Relaxed structures: amorphous C80B20 at 3.020 g/cm³

A learned potential made each cell by melting and quenching, and DFT then relaxed it at 0 K.

A cell of the glass, at a fixed density (20 B and 80 C atoms), relaxed in r2SCAN+rVV10:
100
Lattice="8.65 0 0 0 8.65 0 0 0 8.65" pbc="T T T"
C 7.308 5.246 0.021
C 1.298 7.164 0.104
B 6.959 0.898 0.32
B 2.441 3.611 0.576
C 4.06 5.553 0.618
C 8.492 0.934 0.772
C 0.375 2.451 0.796
C 6.302 4.496 0.796
C 6.629 3.074 1.057
C 5.824 8.606 1.167
B 4.063 8.483 1.299
C 2.985 4.801 1.39
B 0.543 5.183 1.367
C 1.311 6.472 1.443
B 6.821 7.048 1.383
B 4.554 1.784 1.487
C 1.774 2.523 1.485
C 7.992 2.952 1.732
B 4.874 6.142 1.828
C 6.242 5.512 1.982
C 5.7 2.549 2.126
B 2.177 1.198 2.165
C 8.512 0.49 2.281
C 3.613 0.97 2.372
C 8.434 4.287 2.4
C 4.196 7.317 2.466
C 7.482 8.005 2.605
C 6.181 0.111 2.676
C 1.575 7.117 2.737
C 1.211 0.104 2.833
C 7.936 1.843 2.834
C 3.285 4.28 2.769
B 4.604 3.303 2.945
C 2.02 3.223 3.021
C 7.184 4.92 2.96
C 6.458 1.582 3.071
C 2.99 6.906 3.327
C 0.669 3.781 3.481
C 5.04 8.135 3.474
C 3.903 0.458 3.787
C 7.868 7.338 3.822
C 8.522 2.524 4.049
C 3.544 5.478 3.98
C 6.777 4.338 4.094
B 0.634 6.879 4.066
C 2.329 2.43 4.311
C 2.871 8.074 4.335
C 4.8 2.764 4.355
C 4.993 5.864 4.385
C 6.141 2.06 4.484
C 1.392 8.472 4.473
C 5.484 7.234 4.631
B 3.692 1.71 4.711
C 7.317 3.123 4.732
B 0.981 4.454 4.827
B 0.995 1.861 4.904
C 5.746 4.814 5.039
C 6.994 7.325 5.002
C 2.227 3.58 5.325
C 4.668 3.815 5.398
C 3.351 4.611 5.357
C 0.559 5.834 5.358
C 3.297 7.653 5.638
C 6.442 1.286 5.749
C 7.095 0.069 5.889
C 7.717 6.176 5.93
C 4.653 7.474 5.909
C 1.167 8.412 6.03
C 7.349 3.483 6.231
C 6.774 4.983 6.224
C 3.663 1.841 6.388
C 0.952 2.046 6.51
C 2.203 7.451 6.539
C 2.381 2.747 6.632
C 4.796 2.961 6.61
C 1.526 6.003 6.558
C 6.273 2.45 6.828
B 2.813 5.11 6.836
B 8.311 8.364 6.781
C 8.606 3.057 6.973
C 0.908 0.701 7.109
B 5.213 8.491 7.113
B 4.838 6.64 7.201
C 8.095 6.877 7.252
B 5.924 5.424 7.478
C 4.087 0.96 7.634
C 2.814 3.718 7.739
C 0.646 6.158 7.762
C 4.347 3.401 7.971
C 2.614 7.473 8.022
C 3.63 6.363 8.083
C 0.183 3.429 8.245
C 7.083 6.633 8.337
C 6.248 2.125 8.374
B 0.635 0.028 8.456
C 0.056 4.901 8.532
B 6.005 7.773 8.489
C 3.413 8.598 8.497
C 4.702 2.035 8.598
C 5.062 4.601 8.575

A cell of the glass, at a fixed density (20 B and 80 C atoms), relaxed in r2SCAN+rVV10:
100
Lattice="8.65 0 0 0 8.65 0 0 0 8.65" pbc="T T T"
B 2.231 2.887 0.046
C 7.963 4.604 0.008
B 5.372 0.137 0.321
C 0.402 8.432 0.301
C 8.081 7.394 0.375
C 5.742 1.51 0.743
B 6.962 2.407 0.677
B 0.364 3.69 0.709
C 3.233 7.605 0.897
C 2.791 5.113 0.974
C 2.424 0.34 1.143
C 1.826 3.942 1.128
B 5.523 6.637 1.238
C 8.375 2.418 1.3
C 7.822 5.157 1.338
C 4.613 7.978 1.32
C 4.213 4.375 1.389
C 8.471 6.411 1.455
C 1.087 8.449 1.53
B 7.099 7.321 1.697
C 2.67 6.386 1.787
C 5.55 2.139 2.092
B 1.206 6.89 2.095
B 3.213 1.061 2.22
C 4.911 5.573 2.189
B 0.768 2.133 2.333
C 4.472 3.228 2.448
B 7.118 2.782 2.464
C 1.831 3.254 2.491
C 7.232 4.339 2.476
C 4.347 0.023 2.622
C 3.163 2.546 2.667
C 7.507 8.429 2.674
C 0.301 8.557 2.905
C 3.646 6.208 2.965
C 5.321 1.009 3.144
C 5.957 4.98 3.115
C 8.346 4.606 3.398
C 6.736 0.664 3.475
C 0.785 1.137 3.526
C 1.09 7.385 3.578
C 3.781 7.627 3.61
C 5.168 3.848 3.738
C 1.054 4.049 3.729
C 7.253 2.033 3.878
C 6.612 5.959 3.988
C 2.107 0.799 4.065
B 3.163 1.848 4.113
B 3.094 5.279 4.11
C 8.006 5.714 4.081
C 2.33 8.027 4.136
C 4.724 1.545 4.533
C 8.594 1.848 4.534
C 0.601 6.396 4.541
B 5.994 2.751 4.6
C 4.03 4.179 4.65
C 1.648 5.22 4.649
C 6.05 6.997 4.711
B 6.814 8.296 4.679
C 0.691 3.075 4.811
C 4.662 7.609 4.802
C 3.651 2.834 5.146
C 4.736 0.399 5.491
B 2.188 8.609 5.655
C 8.452 1.179 5.895
B 4.11 5.21 5.944
C 0.282 6.746 5.888
C 4.236 6.734 5.921
C 7.347 0.184 5.957
C 6.111 3.236 6.078
C 0.936 3.392 6.1
B 5.82 6.055 6.123
C 1.571 4.747 6.164
C 3.517 0.209 6.447
C 0.838 0.19 6.513
C 5.92 0.541 6.505
C 5.656 4.537 6.544
B 3.367 2.531 6.641
C 8.182 7.73 6.561
B 8.471 2.492 6.714
C 0.593 5.663 6.72
C 5.883 1.991 7.021
C 2.906 4.887 7.022
C 4.003 7.63 7.095
C 7.085 2.821 7.222
C 3.392 1.282 7.462
C 6.167 6.824 7.477
C 5.475 8.156 7.562
C 3.194 3.617 7.668
C 8.323 5.608 7.685
C 7.646 6.929 7.721
C 1.042 0.449 7.946
C 5.595 4.534 8.051
B 4.807 2.082 8.197
C 2.904 5.738 8.209
C 3.259 7.036 8.212
C 6.843 3.7 8.39
C 2.244 1.225 8.49
C 5.644 5.961 8.528
C 4.441 3.658 8.583

A cell of the glass, at a fixed density (20 B and 80 C atoms), relaxed in r2SCAN+rVV10:
100
Lattice="8.65 0 0 0 8.65 0 0 0 8.65" pbc="T T T"
C 6.735 6.788 0.002
B 4.61 4.626 0.092
B 2.848 6.403 0.132
C 5.101 8.406 0.084
C 7.244 1.228 0.248
C 5.074 3.217 0.468
C 0.287 7.812 0.459
C 4.322 6.104 0.625
B 1.701 1.34 0.819
C 1.711 5.503 0.806
B 1.795 7.54 0.841
C 8.275 3.529 0.87
B 6.185 0.22 1.045
C 3.272 1.181 0.955
C 7.433 4.726 1.122
B 3.945 2.535 1.172
C 7.488 2.319 1.264
C 6.793 7.25 1.387
B 2.144 3.964 1.45
C 8.105 7.571 1.577
B 5.971 2.668 1.766
C 0.908 5.258 1.928
C 0.676 3.761 1.96
B 4.768 5.801 2.021
C 3.432 0.316 2.163
C 0.939 1.197 2.178
C 3.423 3.451 2.245
C 5.76 1.086 2.291
C 2.335 7.941 2.294
C 6.135 6.389 2.446
C 8.176 1.782 2.481
C 6.94 5.01 2.594
C 4.587 0.365 2.849
C 4.428 4.451 2.825
C 5.907 3.802 2.935
C 8.598 7.615 2.905
C 1.106 8.545 2.948
C 0.452 6.082 3.107
C 7.061 0.952 3.182
C 0.314 2.905 3.236
C 1.564 2.027 3.336
C 2.664 2.899 3.339
C 2.644 6.989 3.335
C 8.088 5.215 3.738
C 6.095 7.214 3.713
C 7.398 8.127 3.752
C 1.682 6.204 3.858
C 4.86 8.106 3.984
C 3.808 4.685 4.14
B 1.476 0.664 4.265
C 6.513 1.685 4.296
C 6.04 3.04 4.287
C 2.738 3.825 4.353
B 0.17 3.945 4.39
C 3.551 7.451 4.399
C 6.045 6.235 4.836
C 2.726 8.646 5.045
B 5.007 5.132 5.064
B 7.459 5.666 5.099
B 3.484 6.043 5.142
C 1.924 5.726 5.232
C 7.711 8.448 5.204
B 5.125 0.361 5.271
C 1.636 4.165 5.256
C 0.38 0.497 5.43
C 6.581 0.837 5.489
C 5.438 3.681 5.485
B 7.081 3.204 5.679
C 3.741 0.856 5.754
C 1.548 8.289 6.013
C 7.542 4.538 6.144
C 6.135 6.883 6.121
C 7.55 7.305 6.215
B 8.61 1.691 6.318
C 7.113 1.835 6.432
C 3.416 2.255 6.421
C 1.515 6.703 6.356
C 2.092 3.118 6.579
C 3.974 5.88 6.632
C 4.642 3.201 6.685
B 0.08 6.336 6.844
C 5.14 6.668 6.983
C 3.328 0.958 7.164
C 0.819 2.554 7.232
C 2.779 6.611 7.248
C 1.958 0.34 7.289
C 3.984 4.462 7.315
C 2.603 4.07 7.542
C 8.116 4.896 7.459
C 6.56 1.915 7.751
C 5.481 2.672 7.846
B 7.87 7.643 7.824
C 1.023 1.229 8.042
C 0.31 3.748 8.139
B 2.786 7.929 8.089
C 3.899 0.404 8.44
C 8.397 0.424 8.358
C 5.3 7.001 8.362
C 1.654 4.353 8.518
C 7.245 5.409 8.626

A cell of the glass, at a fixed density (20 B and 80 C atoms), relaxed in r2SCAN+rVV10:
100
Lattice="8.65 0 0 0 8.65 0 0 0 8.65" pbc="T T T"
C 7.829 2.827 0.025
C 6.269 8.33 0.133
C 2.389 0.95 0.222
B 1.55 4.075 0.195
C 7.724 0.28 0.374
C 2.813 6.266 0.377
C 3.721 0.484 0.524
C 0.301 6.757 0.767
C 0.22 8.197 0.785
B 2.711 2.418 0.937
C 0.118 3.823 0.883
C 2.473 5.003 0.95
C 7.806 1.648 0.994
C 7.671 6.004 1
B 5.463 2.607 1.098
C 1.331 0.432 1.307
B 1.619 6.429 1.422
C 5.295 6.081 1.522
B 3.927 6.832 1.469
C 6.389 8.106 1.506
C 4.001 2.65 1.659
B 1.206 2.976 1.768
C 8.018 4.785 1.782
C 3.75 8.438 1.808
C 0.439 1.574 1.869
C 6.525 1.84 1.852
C 5.452 4.818 1.926
C 6.557 6.77 1.89
B 4.227 4.058 2.338
C 2.762 4.819 2.352
C 2.268 8.482 2.413
C 6.237 0.535 2.489
C 6.724 4.384 2.562
C 2.997 6.24 2.668
C 1.89 7.093 2.861
C 4.758 0.367 2.968
B 3.575 1.758 3.012
C 1.939 3.764 3.049
B 6.731 2.918 3.065
C 8.568 5.279 3.162
C 7.433 0.271 3.384
C 8.585 1.264 3.373
C 6.536 6.638 3.456
C 2.414 0.754 3.592
B 0.642 6.558 3.615
C 7.143 5.309 3.744
C 8.006 2.537 3.783
C 0.862 4.372 3.942
C 7.493 7.71 3.927
C 4.444 4.11 4.013
B 3.159 3.17 4.097
C 5.05 6.62 4.118
B 4.385 7.973 4.069
C 1.116 1.026 4.306
B 4.614 1.829 4.314
C 5.543 3.068 4.345
C 4.243 5.508 4.516
C 0.154 3.224 4.736
C 3.162 0.043 4.758
C 8.599 7.302 4.844
B 1.409 5.252 5.146
C 0.865 8.431 5.235
C 1.203 2.303 5.306
B 6.96 5.397 5.299
C 2.947 5.643 5.417
C 4.072 0.981 5.545
C 2.586 2.96 5.536
C 6.207 3.057 5.612
C 2.208 8.062 5.687
C 7.73 6.66 5.942
B 8.222 3.737 6.174
C 6.629 4.28 6.228
C 6.299 0.263 6.329
C 4.884 0.018 6.358
C 3.322 1.977 6.445
C 2.816 4.334 6.356
C 2.852 6.908 6.408
B 6.725 1.818 6.493
C 0.563 4.92 6.506
C 0.828 0.364 6.602
C 0.794 1.83 6.701
C 4.256 7.392 6.736
C 7.158 7.798 6.783
C 4.075 4.136 7.076
C 8.384 5.956 7.144
C 8.137 2.449 7.161
C 4.337 2.778 7.168
C 1.751 4.724 7.346
B 2.116 1.372 7.382
C 5.064 6.519 7.389
C 4.964 5.114 7.503
B 8.581 8.232 7.509
C 2.106 6.316 7.674
C 5.501 2.21 7.801
C 6.316 4.566 7.755
C 6.377 7.07 7.85
C 0.661 6.835 7.918
C 7.194 5.777 8.179
B 5.136 0.735 8.356
C 6.339 3.273 8.548

A cell of the glass, at a fixed density (20 B and 80 C atoms), relaxed in r2SCAN+rVV10:
100
Lattice="8.65 0 0 0 8.65 0 0 0 8.65" pbc="T T T"
C 4.431 2.584 0.022
C 2.458 0.736 0.087
C 2.986 2.206 0.142
C 3.8 5.848 0.093
C 5.076 6.711 0.381
C 4.644 8.16 0.418
B 1.607 4.816 0.605
C 5.409 1.894 0.687
C 6.837 2.433 0.763
C 8.127 7.777 0.842
C 1.04 3.408 0.861
C 6.639 5.005 1.002
C 5.36 0.502 1.06
B 0.185 0.609 1.182
C 3.032 5.152 1.155
B 0.702 6.786 1.175
C 2.246 7.228 1.184
C 2.19 8.637 1.351
C 2.296 2.797 1.47
C 6.042 6.315 1.521
C 6.994 3.765 1.596
C 7.589 1.388 1.73
B 8.608 3.885 1.818
B 3.285 3.911 1.941
C 7.067 7.503 1.895
C 6.466 0.293 2.066
C 2.78 6.133 2.268
C 1.417 0.545 2.358
C 1.871 1.967 2.657
C 0.627 6.745 2.792
B 5.628 5.919 2.967
C 8.033 2.039 3.095
C 7.839 7.02 3.147
C 4.504 2.624 3.179
B 6.996 3.289 3.17
C 4.154 3.943 3.159
C 0.488 4.337 3.207
C 1.475 5.594 3.305
B 3.219 1.843 3.411
C 0.748 2.717 3.397
B 3.922 6.293 3.422
C 1.172 8.16 3.427
C 6.051 0.807 3.53
C 5.771 2.295 3.583
C 7.035 5.883 3.722
C 7.748 4.524 3.946
C 4.923 0.051 4.031
C 4.619 5.007 3.953
C 3.539 0.526 4.118
C 8.377 8.134 4.058
B 7.54 1.001 4.229
B 5.136 7.286 4.275
C 2.454 8.152 4.31
C 2.074 5.716 4.745
C 3.087 6.873 4.749
C 2.441 3.079 5.021
C 6.322 6.389 4.955
B 0.951 2.432 5.076
B 3.54 2.017 5.27
B 6.054 2.603 5.295
C 7.75 4.325 5.427
C 2.45 4.447 5.431
C 5.437 5.207 5.382
C 8.346 7.801 5.425
C 1.273 0.938 5.642
C 7.431 1.864 5.606
B 2.785 0.496 5.707
C 6.293 4.057 5.832
C 4.874 1.908 5.92
C 8.415 3.059 5.892
C 7.394 6.816 5.959
B 3.933 7.037 6.04
B 1.186 5.868 6.069
C 8.29 5.494 6.232
C 0.432 8.625 6.228
B 2.204 2.014 6.298
C 5.005 0.639 6.516
C 4.756 5.863 6.621
C 3.785 8.445 6.665
C 6.233 0.226 6.926
C 7.276 1.288 7.011
B 2.676 4.284 6.964
C 6.738 7.485 7.243
C 8.435 3.299 7.437
C 6.161 3.72 7.352
C 8.542 0.407 7.515
C 4.007 4.917 7.529
C 1.668 6.303 7.534
C 2.238 2.846 7.605
C 8.252 4.938 7.653
C 5.835 6.376 7.684
C 4.823 3.685 7.842
C 7.13 2.617 7.875
B 6.706 5.092 8.122
C 3.413 8.311 8.115
C 0.878 2.68 8.213
C 7.807 7.959 8.155
C 0.704 5.69 8.402
C 2.764 6.951 8.407
C 0.836 1.116 8.463

A cell of the glass, at a fixed density (20 B and 80 C atoms), relaxed in r2SCAN+rVV10:
100
Lattice="8.65 0 0 0 8.65 0 0 0 8.65" pbc="T T T"
C 1.906 5.41 0.093
C 2.991 2.514 0.239
B 7.958 3.525 0.203
C 7.972 5.157 0.245
C 5.215 4.568 0.629
B 4.92 7.188 0.561
C 2.34 0.142 0.745
C 8.5 0.973 0.664
C 0.381 2.452 0.73
C 3.017 7.49 0.717
C 0.619 5.764 0.778
C 0.249 7.243 0.88
C 0.944 8.582 0.858
C 5.565 8.555 1.001
C 3.112 1.298 1.207
C 5.43 2.259 1.32
C 5.413 5.818 1.318
C 7.028 5.759 1.383
C 7.564 7.131 1.359
C 3.151 3.426 1.452
C 2.484 4.799 1.517
C 4.705 3.554 1.619
C 4.641 0.997 1.664
C 7.702 0.8 1.939
C 6.787 8.209 1.906
C 1.035 5.04 2.025
C 3.252 7.12 2.016
B 6.717 1.978 2.112
C 2.594 2.185 2.344
B 0.989 2.181 2.387
C 3.26 5.75 2.455
C 4.752 5.62 2.699
C 0.21 0.789 2.881
C 0.136 4.462 3.008
B 7.333 5.077 2.961
C 4.892 4.131 3.053
C 4.477 0.837 3.165
B 3.913 7.946 3.248
C 6.493 7.602 3.336
C 0.991 5.715 3.42
C 6.662 2.499 3.516
C 0.418 3.088 3.545
C 3.391 1.841 3.612
C 6.251 3.916 3.566
C 0.215 6.867 3.592
C 5.105 6.871 3.623
B 0.843 8.271 3.614
C 7.487 6.512 3.761
B 2.446 5.73 3.888
C 5.727 1.258 4.039
B 3.882 3.333 4.126
C 6.756 0.115 4.292
C 8.173 0.834 4.342
C 7.904 2.365 4.287
C 2.251 8.342 4.286
C 1.311 3.217 4.749
C 2.571 4.03 4.728
C 2.776 7.123 4.661
C 2.787 1.004 4.814
C 5.077 6.466 5.096
B 6.348 4.155 5.198
C 5.11 1.845 5.288
C 7.375 6.485 5.34
B 1.73 1.889 5.581
C 5.112 3.151 5.622
C 7.702 3.285 5.578
C 0.367 3.879 5.617
C 6.908 7.983 5.634
C 6.182 5.631 5.691
B 3.769 6.769 5.727
B 4.145 0.712 5.839
B 8.28 0.078 5.928
C 2.381 4.776 5.918
B 5.385 7.821 5.996
C 0.884 4.97 6.3
C 8.514 6.145 6.402
C 0.533 7.499 6.618
C 7.461 2.544 6.835
C 3.393 4.835 6.887
C 8.23 1.321 7.019
B 4.447 3.702 6.981
C 1.224 1.636 7.095
C 3.655 6.286 7.227
C 6.113 5.728 7.251
C 1.709 7.635 7.325
C 3.728 0.914 7.365
B 5.002 8.636 7.388
B 2.206 0.456 7.491
C 5.023 6.821 7.64
B 1.768 4.269 7.677
C 7.56 6.047 7.664
C 4.13 2.268 7.887
C 6.622 3.091 7.937
C 5.688 4.375 7.914
B 8.032 7.556 8.045
C 7.63 0.481 8.149
C 1.574 2.733 8.221
C 2.523 6.674 8.18
C 6.098 0.642 8.342
C 5.622 2.078 8.503
